Relaxed structures from a DFT study of EtNH2 adsorbed on bare Ir(111)

They can include metastable forms and reference structures, such as a clean host or a free molecule. Learned potentials proposed many of the starting structures, and made any amorphous part.

A slab (C2H7Ir64N), relaxed in r2SCAN+rVV10 with the first 32 atoms held:
74
Lattice="10.8437 0 0 -5.4218 9.3909 0 0 0 28" pbc="T T F"
Ir 0 1.565 5
Ir 2.711 1.565 5
Ir 5.422 1.565 5
Ir 8.133 1.565 5
Ir -1.355 3.913 5
Ir 1.355 3.913 5
Ir 4.066 3.913 5
Ir 6.777 3.913 5
Ir -2.711 6.261 5
Ir 0 6.261 5
Ir 2.711 6.261 5
Ir 5.422 6.261 5
Ir -4.066 8.608 5
Ir -1.355 8.608 5
Ir 1.355 8.608 5
Ir 4.066 8.608 5
Ir 1.355 0.783 7.213
Ir 4.066 0.783 7.213
Ir 6.777 0.783 7.213
Ir 9.488 0.783 7.213
Ir 0 3.13 7.213
Ir 2.711 3.13 7.213
Ir 5.422 3.13 7.213
Ir 8.133 3.13 7.213
Ir -1.355 5.478 7.213
Ir 1.355 5.478 7.213
Ir 4.066 5.478 7.213
Ir 6.777 5.478 7.213
Ir -2.711 7.826 7.213
Ir 0 7.826 7.213
Ir 2.711 7.826 7.213
Ir 5.422 7.826 7.213
Ir -1.346 2.346 9.392
Ir 4.068 2.348 9.393
Ir 6.782 2.344 9.391
Ir 1.362 2.357 9.417
Ir -2.703 4.692 9.39
Ir 0.016 4.687 9.417
Ir 2.709 4.688 9.414
Ir 5.426 4.693 9.387
Ir -4.06 7.04 9.391
Ir -1.349 7.038 9.39
Ir 1.362 7.035 9.392
Ir 4.073 7.038 9.386
Ir -5.415 9.389 9.389
Ir -2.706 9.39 9.389
Ir 0.006 9.388 9.392
Ir 2.716 9.387 9.391
Ir -0.006 1.545 11.557
Ir 2.73 1.544 11.563
Ir 5.427 1.562 11.566
Ir 8.135 1.56 11.563
Ir -1.375 3.909 11.559
Ir 4.094 3.907 11.561
Ir 6.781 3.912 11.562
Ir -2.708 6.259 11.564
Ir -0.002 6.281 11.564
Ir 2.721 6.278 11.56
Ir 5.426 6.258 11.564
Ir -4.062 8.604 11.564
Ir -1.352 8.606 11.563
Ir 1.361 8.607 11.564
Ir 4.072 8.604 11.564
Ir 1.357 3.906 11.658
N 1.429 3.954 13.797
H 2.31 3.506 14.042
H 1.53 4.94 14.034
H 0.248 2.31 14.293
H -0.597 3.851 14.276
C 0.327 3.359 14.591
C 0.568 3.507 16.08
H 1.488 3.004 16.385
H 0.637 4.559 16.367
H -0.258 3.062 16.635

A slab (C2H7Ir64N), relaxed in r2SCAN+rVV10 with the first 32 atoms held:
74
Lattice="10.8437 0 0 -5.4218 9.3909 0 0 0 28" pbc="T T F"
Ir 0 1.565 5
Ir 2.711 1.565 5
Ir 5.422 1.565 5
Ir 8.133 1.565 5
Ir -1.355 3.913 5
Ir 1.355 3.913 5
Ir 4.066 3.913 5
Ir 6.777 3.913 5
Ir -2.711 6.261 5
Ir 0 6.261 5
Ir 2.711 6.261 5
Ir 5.422 6.261 5
Ir -4.066 8.608 5
Ir -1.355 8.608 5
Ir 1.355 8.608 5
Ir 4.066 8.608 5
Ir 1.355 0.783 7.213
Ir 4.066 0.783 7.213
Ir 6.777 0.783 7.213
Ir 9.488 0.783 7.213
Ir 0 3.13 7.213
Ir 2.711 3.13 7.213
Ir 5.422 3.13 7.213
Ir 8.133 3.13 7.213
Ir -1.355 5.478 7.213
Ir 1.355 5.478 7.213
Ir 4.066 5.478 7.213
Ir 6.777 5.478 7.213
Ir -2.711 7.826 7.213
Ir 0 7.826 7.213
Ir 2.711 7.826 7.213
Ir 5.422 7.826 7.213
Ir -1.348 2.345 9.388
Ir 1.36 2.347 9.388
Ir 4.072 2.345 9.392
Ir 6.783 2.344 9.391
Ir -2.701 4.694 9.392
Ir 0.006 4.706 9.418
Ir 2.712 4.695 9.392
Ir 5.427 4.691 9.391
Ir -4.057 7.039 9.392
Ir -1.339 7.036 9.417
Ir 1.354 7.036 9.415
Ir 4.072 7.041 9.385
Ir -5.415 9.387 9.39
Ir -2.704 9.386 9.39
Ir 0.008 9.383 9.391
Ir 2.718 9.385 9.386
Ir 0.005 1.561 11.563
Ir 2.715 1.562 11.563
Ir 5.428 1.563 11.564
Ir 8.139 1.56 11.564
Ir -1.361 3.892 11.558
Ir 1.376 3.891 11.562
Ir 4.072 3.91 11.566
Ir 6.779 3.906 11.563
Ir -2.729 6.254 11.561
Ir 2.741 6.254 11.559
Ir 5.424 6.259 11.562
Ir -4.064 8.609 11.563
Ir -1.357 8.63 11.562
Ir 1.365 8.625 11.56
Ir 4.071 8.605 11.563
Ir 0.001 6.253 11.664
N 0.141 6.287 13.815
H 1.114 6.031 13.964
H -2.634 6.224 13.978
H 0.056 7.268 14.078
H -0.842 4.478 14.194
C -0.736 5.452 14.682
C -2.078 6.098 14.918
H -1.977 7.085 15.377
H -0.216 5.296 15.633
H -2.686 5.471 15.571

A slab (C2H7Ir64N), relaxed in rev-vdW-DF2 with the first 32 atoms held:
74
Lattice="10.9141 0 0 -5.4571 9.4519 0 0 0 28.182" pbc="T T F"
Ir 0 1.575 5.033
Ir 2.729 1.575 5.033
Ir 5.457 1.575 5.033
Ir 8.186 1.575 5.033
Ir -1.364 3.938 5.033
Ir 1.364 3.938 5.033
Ir 4.092 3.938 5.033
Ir 6.821 3.938 5.033
Ir -2.729 6.302 5.033
Ir 0 6.302 5.033
Ir 2.729 6.302 5.033
Ir 5.457 6.302 5.033
Ir -4.092 8.664 5.033
Ir -1.364 8.664 5.033
Ir 1.364 8.664 5.033
Ir 4.092 8.664 5.033
Ir 1.364 0.788 7.26
Ir 4.092 0.788 7.26
Ir 6.821 0.788 7.26
Ir 9.55 0.788 7.26
Ir 0 3.15 7.26
Ir 2.729 3.15 7.26
Ir 5.457 3.15 7.26
Ir 8.186 3.15 7.26
Ir -1.364 5.514 7.26
Ir 1.364 5.514 7.26
Ir 4.092 5.514 7.26
Ir 6.821 5.514 7.26
Ir -2.729 7.877 7.26
Ir 0 7.877 7.26
Ir 2.729 7.877 7.26
Ir 5.457 7.877 7.26
Ir -1.358 2.361 9.45
Ir 1.368 2.361 9.448
Ir 4.096 7.087 9.448
Ir 2.734 9.447 9.449
Ir 4.098 2.361 9.452
Ir 6.826 2.36 9.453
Ir -2.72 4.724 9.452
Ir 0.005 4.734 9.477
Ir 2.729 4.726 9.452
Ir 5.461 4.722 9.452
Ir -4.085 7.086 9.451
Ir -1.348 7.08 9.477
Ir 1.36 7.081 9.477
Ir -5.452 9.449 9.451
Ir -2.722 9.447 9.451
Ir 0.006 9.445 9.452
Ir 0.004 1.573 11.64
Ir 2.73 1.574 11.638
Ir 5.462 1.576 11.64
Ir 8.191 1.573 11.64
Ir -1.375 3.921 11.637
Ir 1.382 3.917 11.636
Ir 4.096 3.937 11.641
Ir 6.824 3.934 11.64
Ir -2.749 6.293 11.635
Ir 2.756 6.296 11.636
Ir 5.459 6.301 11.638
Ir -4.091 8.663 11.639
Ir -1.368 8.687 11.635
Ir 1.374 8.683 11.637
Ir 4.097 8.663 11.64
Ir 0 6.302 11.727
N 0.084 6.255 13.88
H 0.144 5.256 14.118
H 0.997 6.666 14.114
H -1.939 6.439 14.394
H -1.03 7.958 14.374
C -0.984 6.903 14.688
C -0.723 6.768 16.18
H -0.688 5.712 16.487
H 0.226 7.246 16.466
H -1.53 7.257 16.745

A slab (C2H7Ir64N), relaxed in vdW-DF2 with the first 32 atoms held:
74
Lattice="11.2731 0 0 -5.6365 9.7628 0 0 0 29.1088" pbc="T T F"
Ir 0 1.627 5.198
Ir 2.818 1.627 5.198
Ir 5.637 1.627 5.198
Ir 8.455 1.627 5.198
Ir -1.409 4.068 5.198
Ir 1.409 4.068 5.198
Ir 4.227 4.068 5.198
Ir 7.045 4.068 5.198
Ir -2.818 6.509 5.198
Ir 0 6.509 5.198
Ir 2.818 6.509 5.198
Ir 5.637 6.509 5.198
Ir -4.227 8.949 5.198
Ir -1.409 8.949 5.198
Ir 1.409 8.949 5.198
Ir 4.227 8.949 5.198
Ir 1.409 0.814 7.499
Ir 4.227 0.814 7.499
Ir 7.045 0.814 7.499
Ir 9.864 0.814 7.499
Ir 0 3.254 7.499
Ir 2.818 3.254 7.499
Ir 5.637 3.254 7.499
Ir 8.455 3.254 7.499
Ir -1.409 5.695 7.499
Ir 1.409 5.695 7.499
Ir 4.227 5.695 7.499
Ir 7.045 5.695 7.499
Ir -2.818 8.136 7.499
Ir 0 8.136 7.499
Ir 2.818 8.136 7.499
Ir 5.637 8.136 7.499
Ir 0.001 -0.001 9.757
Ir -1.405 2.441 9.754
Ir 1.409 2.441 9.753
Ir 4.23 2.441 9.758
Ir 7.048 2.44 9.758
Ir -2.811 4.882 9.756
Ir 0.002 4.894 9.79
Ir 2.813 4.884 9.758
Ir 5.638 4.879 9.758
Ir -4.222 7.321 9.756
Ir -1.393 7.313 9.79
Ir 1.399 7.314 9.79
Ir 4.227 7.322 9.752
Ir -2.815 9.759 9.756
Ir 0.003 9.756 9.757
Ir 2.82 9.759 9.754
Ir 0.002 1.626 12.021
Ir 2.818 1.627 12.02
Ir 5.64 1.628 12.021
Ir 8.459 1.625 12.022
Ir -1.426 4.046 12.018
Ir 1.429 4.041 12.017
Ir 4.229 4.067 12.023
Ir 7.046 4.064 12.021
Ir -2.848 6.5 12.014
Ir 2.851 6.504 12.017
Ir 5.636 6.509 12.02
Ir -4.227 8.949 12.02
Ir 4.229 8.948 12.021
Ir -1.417 8.979 12.015
Ir 1.42 8.974 12.018
Ir -0.003 6.51 12.13
N 0.097 6.448 14.367
H 0.187 5.456 14.593
H 0.993 6.88 14.598
H -1.928 6.582 14.923
H -1.058 8.113 14.934
C -0.992 7.061 15.213
C -0.716 6.892 16.712
H -0.656 5.836 16.987
H 0.219 7.379 17
H -1.524 7.345 17.288
